Relaxed structures: NiSb on Si(001)

The contact is strained to fit the semiconductor's face, in one or more orientations, and the learned potential PET-MAD chose the terminations. DFT then relaxed each cell, with the semiconductor's middle held.

A periodic cell with two interfaces (Ni64Sb48Si131), relaxed in r2SCAN:
243
Lattice="7.6929 0 0 0 15.3857 0 1.9501 -5.6737 36.9546" pbc="T T T"
Si 3.846 1.923 0.68
Si 7.693 1.923 0.68
Si 3.846 5.77 0.68
Si 7.693 5.77 0.68
Si 3.846 9.616 0.68
Si 7.693 9.616 0.68
Si 3.846 13.462 0.68
Si 7.693 13.462 0.68
Si 1.923 1.923 2.04
Si 5.77 1.923 2.04
Si 1.923 5.77 2.04
Si 5.77 5.77 2.04
Si 1.923 9.616 2.04
Si 5.77 9.616 2.04
Si 1.923 13.462 2.04
Si 5.77 13.462 2.04
Si 1.923 0 3.4
Si 5.77 0 3.4
Si 1.923 3.846 3.4
Si 5.77 3.846 3.4
Si 1.923 7.693 3.4
Si 5.77 7.693 3.4
Si 1.923 11.539 3.4
Si 5.77 11.539 3.4
Si 3.846 0 4.76
Si 7.693 0 4.76
Si 3.846 3.846 4.76
Si 7.693 3.846 4.76
Si 3.846 7.693 4.76
Si 7.693 7.693 4.76
Si 3.846 11.539 4.76
Si 7.693 11.539 4.76
Ni 1.918 10.668 5.608
Si 7.706 1.931 6.098
Si 3.835 5.763 6.098
Si 7.699 5.776 6.065
Si 7.689 13.465 6.102
Si 3.856 1.885 6.154
Si 3.853 9.545 6.187
Si 7.676 9.565 6.197
Si 3.859 13.511 6.155
Si 5.786 5.721 7.41
Si 1.901 5.752 7.443
Si 1.903 1.866 7.504
Si 5.819 1.859 7.498
Si 1.894 13.589 7.499
Si 5.809 13.627 7.513
Si 5.721 9.802 7.575
Si 1.975 9.713 7.707
Ni 7.66 8.882 8.45
Si 1.937 3.83 8.792
Si 5.81 3.814 8.794
Si 1.268 0.042 8.945
Si 5.855 7.485 8.924
Si 1.911 7.586 8.892
Si 1.973 11.737 8.93
Si 5.725 11.758 8.918
Si 6.473 0.057 8.958
Ni 3.883 4.625 9.731
Ni 5.515 9.584 9.864
Si 7.724 2.875 10.254
Si 3.9 7.867 10.29
Si 3.842 12.822 10.311
Si 7.717 12.786 10.308
Si 3.877 2.525 10.352
Si 7.714 7.777 10.468
Ni 1.905 1.349 10.918
Ni 5.85 1.347 10.923
Ni 1.906 -1.172 10.952
Ni 5.842 -1.179 10.962
Ni 2.021 6.678 11.032
Ni 1.941 3.84 11.101
Ni 5.815 3.83 11.108
Ni 5.76 6.603 11.052
Ni 1.927 11.736 11.161
Ni 5.787 11.739 11.159
Sb 3.834 10.217 11.874
Sb 7.71 10.173 11.875
Sb 7.734 5.215 12.1
Sb 3.875 0.058 12.15
Sb 7.724 0.092 12.234
Sb 3.873 5.241 12.208
Sb 1.946 2.621 13.32
Sb 5.806 2.624 13.326
Sb 1.963 7.747 13.328
Sb 5.789 7.733 13.331
Sb 1.94 12.917 13.363
Sb 5.797 12.912 13.359
Ni 3.886 9.124 14.262
Ni 7.715 9.115 14.267
Ni 3.876 1.366 14.449
Ni 7.724 6.473 14.449
Ni 3.87 -1.19 14.47
Ni 7.718 -1.188 14.487
Ni 7.721 1.377 14.487
Ni 3.876 3.924 14.491
Ni 7.724 3.926 14.496
Ni 3.87 6.494 14.52
Ni 3.879 11.662 14.559
Ni 7.716 11.654 14.561
Sb 1.945 5.196 15.626
Sb 5.805 5.199 15.621
Sb 1.954 10.339 15.55
Sb 5.797 10.337 15.561
Sb 1.956 0.091 15.669
Sb 5.792 0.091 15.668
Sb 3.877 2.623 16.746
Sb 3.878 7.817 16.689
Sb 7.725 7.801 16.657
Sb 3.875 -2.43 16.765
Sb 7.721 -2.435 16.768
Sb 7.723 2.627 16.756
Ni 1.953 9.09 17.818
Ni 5.802 9.09 17.824
Ni 1.957 1.372 17.946
Ni 5.797 1.37 17.943
Ni 1.952 3.921 17.92
Ni 5.802 3.921 17.918
Ni 1.953 6.496 17.857
Ni 5.802 6.497 17.853
Ni 1.954 11.651 17.881
Ni 5.797 11.65 17.884
Ni 1.952 -1.18 17.957
Ni 5.799 -1.182 17.959
Sb 3.878 5.212 19.036
Sb 7.723 5.23 19.023
Sb 3.875 10.373 19.029
Sb 7.724 10.355 19.01
Sb 3.876 0.094 19.157
Sb 7.723 0.1 19.171
Sb 1.954 7.799 20.081
Sb 5.802 7.796 20.082
Sb 1.956 -2.435 20.215
Sb 5.8 -2.436 20.217
Sb 1.956 2.621 20.218
Sb 5.799 2.621 20.216
Ni 3.878 3.931 21.336
Ni 7.723 3.95 21.276
Ni 3.878 6.519 21.266
Ni 7.725 6.519 21.267
Ni 3.878 9.061 21.263
Ni 7.725 9.062 21.263
Ni 3.877 11.643 21.334
Ni 7.724 11.624 21.271
Ni 3.878 -1.182 21.435
Ni 3.878 1.363 21.436
Ni 7.725 -1.178 21.463
Ni 7.725 1.363 21.467
Sb 1.96 5.272 22.404
Sb 5.796 5.271 22.404
Sb 1.959 10.306 22.407
Sb 5.796 10.304 22.406
Sb 1.977 0.091 22.711
Sb 5.779 0.09 22.711
Sb 3.879 7.785 23.566
Sb 7.726 7.79 23.577
Sb 7.725 -2.502 23.651
Sb 3.878 -2.444 23.728
Sb 3.878 2.634 23.72
Sb 7.725 2.688 23.655
Ni 1.933 4.085 24.616
Ni 5.824 4.085 24.618
Ni 1.933 11.488 24.62
Ni 5.825 11.488 24.62
Ni 1.973 6.51 24.809
Ni 5.786 6.51 24.807
Ni 1.974 9.064 24.806
Ni 5.786 9.064 24.806
Ni 1.857 -1.319 25.164
Ni 5.896 -1.318 25.162
Ni 1.856 1.512 25.168
Ni 5.898 1.513 25.167
Si 7.726 5.307 25.33
Si 7.727 10.271 25.332
Si 3.879 5.252 25.515
Si 3.88 10.323 25.509
Si 7.723 0.093 25.594
Si 1.947 -3.06 26.69
Si 5.801 -3.059 26.689
Si 1.951 3.254 26.689
Si 5.8 3.254 26.69
Si 1.965 7.788 26.679
Si 5.787 7.787 26.678
Si 2.148 0.098 26.931
Si 5.604 0.097 26.93
Ni 3.876 -1.65 27.192
Ni 3.876 1.847 27.199
Si 3.874 -3.916 27.835
Si 3.875 4.112 27.838
Si 7.72 -3.625 28.014
Si 7.722 3.824 28.011
Si 7.722 7.79 28.031
Si 3.876 7.789 28.06
Si 7.721 0.097 28.205
Si 3.875 0.096 28.624
Si 7.722 5.828 29.37
Si 3.875 5.872 29.45
Si 3.875 9.709 29.447
Si 7.721 9.752 29.368
Si 3.874 -2.032 29.544
Si 7.72 -1.834 29.523
Si 7.721 2.029 29.52
Si 3.874 2.226 29.546
Si 1.933 5.847 30.796
Si 5.817 5.847 30.796
Si 1.932 9.732 30.795
Si 5.817 9.732 30.795
Si 1.945 -1.839 30.862
Si 5.803 -1.839 30.862
Si 1.944 2.031 30.861
Si 5.803 2.031 30.861
Si 1.95 -3.751 32.195
Si 5.796 -3.751 32.195
Si 1.95 0.096 32.195
Si 5.796 0.096 32.195
Si 1.95 3.942 32.195
Si 5.796 3.942 32.195
Si 1.95 7.789 32.195
Si 5.796 7.789 32.195
Si 3.873 -3.751 33.555
Si 7.72 -3.751 33.555
Si 3.873 0.096 33.555
Si 7.72 0.096 33.555
Si 3.873 3.942 33.555
Si 7.72 3.942 33.555
Si 3.873 7.789 33.555
Si 7.72 7.789 33.555
Si 3.873 -1.827 34.915
Si 7.72 -1.827 34.915
Si 3.873 2.019 34.915
Si 7.72 2.019 34.915
Si 3.873 5.866 34.915
Si 7.72 5.866 34.915
Si 3.873 9.712 34.915
Si 7.72 9.712 34.915
Si 1.95 -1.827 36.275
Si 5.796 -1.827 36.275
Si 1.95 2.019 36.275
Si 5.796 2.019 36.275
Si 1.95 5.866 36.275
Si 5.796 5.866 36.275
Si 1.95 9.712 36.275
Si 5.796 9.712 36.275

A periodic cell with two interfaces (Ni37Sb32Si109), relaxed in r2SCAN:
178
Lattice="7.6929 0 0 0 11.5393 0 -1.9371 -0.4061 37.1332" pbc="T T T"
Si 0 1.923 0.68
Si 3.846 1.923 0.68
Si 0 5.77 0.68
Si 3.846 5.77 0.68
Si 0 9.616 0.68
Si 3.846 9.616 0.68
Si 1.923 1.923 2.04
Si 5.77 1.923 2.04
Si 1.923 5.77 2.04
Si 5.77 5.77 2.04
Si 1.923 9.616 2.04
Si 5.77 9.616 2.04
Si 1.923 0 3.4
Si 5.77 0 3.4
Si 1.923 3.846 3.4
Si 5.77 3.846 3.4
Si 1.923 7.693 3.4
Si 5.77 7.693 3.4
Si 0 0 4.76
Si 3.846 0 4.76
Si 0 3.846 4.76
Si 3.846 3.846 4.76
Si 0 7.693 4.76
Si 3.846 7.693 4.76
Si -0.008 1.926 6.117
Si 3.851 1.925 6.117
Si -0.002 5.76 6.135
Si 3.844 5.76 6.135
Si -0.02 9.623 6.122
Si 3.865 9.622 6.121
Si 1.923 9.646 7.444
Si 1.922 1.907 7.456
Si 5.768 1.933 7.493
Si 5.766 5.714 7.517
Si 1.921 5.75 7.508
Si 5.769 9.657 7.528
Si 1.921 -0.002 8.825
Si 1.922 7.741 8.797
Si 5.77 7.663 8.798
Si 5.768 0.068 8.915
Si 1.919 3.791 8.853
Si 5.766 3.809 8.93
Si 0.038 0.055 10.236
Si 3.806 0.057 10.236
Si 0.026 3.732 10.258
Si 3.812 3.729 10.259
Si 0.086 7.627 10.26
Si 3.756 7.624 10.265
Ni 5.766 8.367 10.882
Si 0.743 5.692 11.376
Si 3.094 5.691 11.38
Si -0.038 9.66 11.558
Si 3.882 9.664 11.556
Si 0.685 1.827 11.682
Si 3.153 1.831 11.683
Ni 0.045 3.869 12.562
Ni 3.798 3.872 12.564
Ni 1.922 9.438 12.738
Ni 5.768 9.619 12.866
Sb 1.918 0.164 13.819
Sb 5.764 0.325 13.784
Sb 0.011 6.067 13.948
Ni 0.041 1.823 13.998
Ni 3.796 1.829 14.004
Sb 3.828 6.067 13.953
Sb 5.77 3.464 14.187
Ni 5.77 7.607 14.315
Sb 1.915 3.473 14.358
Ni 1.916 7.639 14.443
Sb -0.004 9.197 14.435
Sb 3.844 9.191 14.421
Ni 3.849 -0.151 15.604
Ni -0.015 -0.143 15.61
Ni 5.766 5.569 15.63
Ni 1.919 5.59 15.674
Sb -0.001 2.069 16.722
Sb 3.835 2.069 16.726
Sb 5.769 7.781 16.921
Sb 1.908 7.778 16.994
Ni 5.771 3.641 17.068
Ni 1.911 3.658 17.129
Ni 3.841 9.399 17.149
Ni -0.01 9.406 17.168
Sb 1.915 11.017 17.306
Sb 5.764 11.023 17.284
Sb 3.852 5.239 17.379
Sb -0.014 5.253 17.391
Ni 1.946 1.675 18.504
Ni 5.732 1.681 18.487
Ni -0.024 7.428 18.67
Ni 3.855 7.401 18.655
Sb 1.927 3.846 19.782
Sb 5.753 3.846 19.772
Sb 3.84 9.608 19.794
Sb -0.012 9.587 19.883
Ni 1.898 11.191 19.936
Ni 5.777 11.193 19.924
Sb -0.01 1.295 20.148
Ni 3.84 5.448 20.12
Ni -0.005 5.455 20.065
Sb 3.84 1.279 20.244
Sb 1.929 7.032 20.425
Sb 5.75 7.04 20.426
Ni -0.011 3.493 21.453
Ni 3.841 3.473 21.533
Ni 2.018 9.228 21.586
Ni 5.651 9.236 21.597
Sb 1.899 -0.086 22.593
Sb 5.777 -0.081 22.593
Ni -0.007 1.479 22.682
Sb -0.008 5.602 22.792
Sb 3.836 5.62 22.944
Ni 3.837 1.429 22.961
Ni 1.884 7.255 23.146
Ni 5.79 7.253 23.14
Sb 1.896 3.025 23.211
Sb 5.78 3.029 23.208
Sb -0.009 8.86 23.259
Sb 3.837 8.808 23.492
Ni -0.01 11.128 24.222
Ni 1.878 5.212 24.576
Ni 5.794 5.214 24.578
Si 3.834 0.313 24.846
Si -1.232 7.249 25.442
Si 1.208 7.247 25.444
Si 1.706 11.09 25.657
Si 5.963 11.089 25.654
Si -1.198 3.399 25.794
Si 1.169 3.399 25.795
Ni 3.834 9.85 25.852
Si 1.879 5.381 26.886
Si 5.79 5.383 26.886
Si 1.852 9.048 26.853
Si 5.816 9.049 26.851
Si 1.85 1.493 26.976
Si 5.816 1.492 26.975
Si 3.834 5.352 28.208
Si 3.834 9.155 28.198
Si 3.833 1.538 28.263
Si -0.012 5.402 28.291
Si -0.013 9.219 28.306
Si -0.014 1.52 28.414
Si 3.833 3.456 29.63
Si 3.834 7.26 29.604
Si 3.833 11.104 29.581
Si -0.013 3.487 29.68
Si -0.012 7.302 29.67
Si -0.013 11.114 29.699
Si 1.918 3.448 31.016
Si 5.748 3.449 31.016
Si 1.924 7.285 31.005
Si 5.744 7.285 31.004
Si 1.936 11.126 31.007
Si 5.73 11.126 31.007
Si 1.909 1.517 32.374
Si 5.756 1.517 32.374
Si 1.909 5.364 32.374
Si 5.756 5.364 32.374
Si 1.909 9.21 32.374
Si 5.756 9.21 32.374
Si -0.014 1.517 33.733
Si 3.833 1.517 33.733
Si -0.014 5.364 33.733
Si 3.833 5.364 33.733
Si -0.014 9.21 33.733
Si 3.833 9.21 33.733
Si -0.014 3.44 35.093
Si 3.833 3.44 35.093
Si -0.014 7.287 35.093
Si 3.833 7.287 35.093
Si -0.014 11.133 35.093
Si 3.833 11.133 35.093
Si 1.909 3.44 36.453
Si 5.756 3.44 36.453
Si 1.909 7.287 36.453
Si 5.756 7.287 36.453
Si 1.909 11.133 36.453
Si 5.756 11.133 36.453
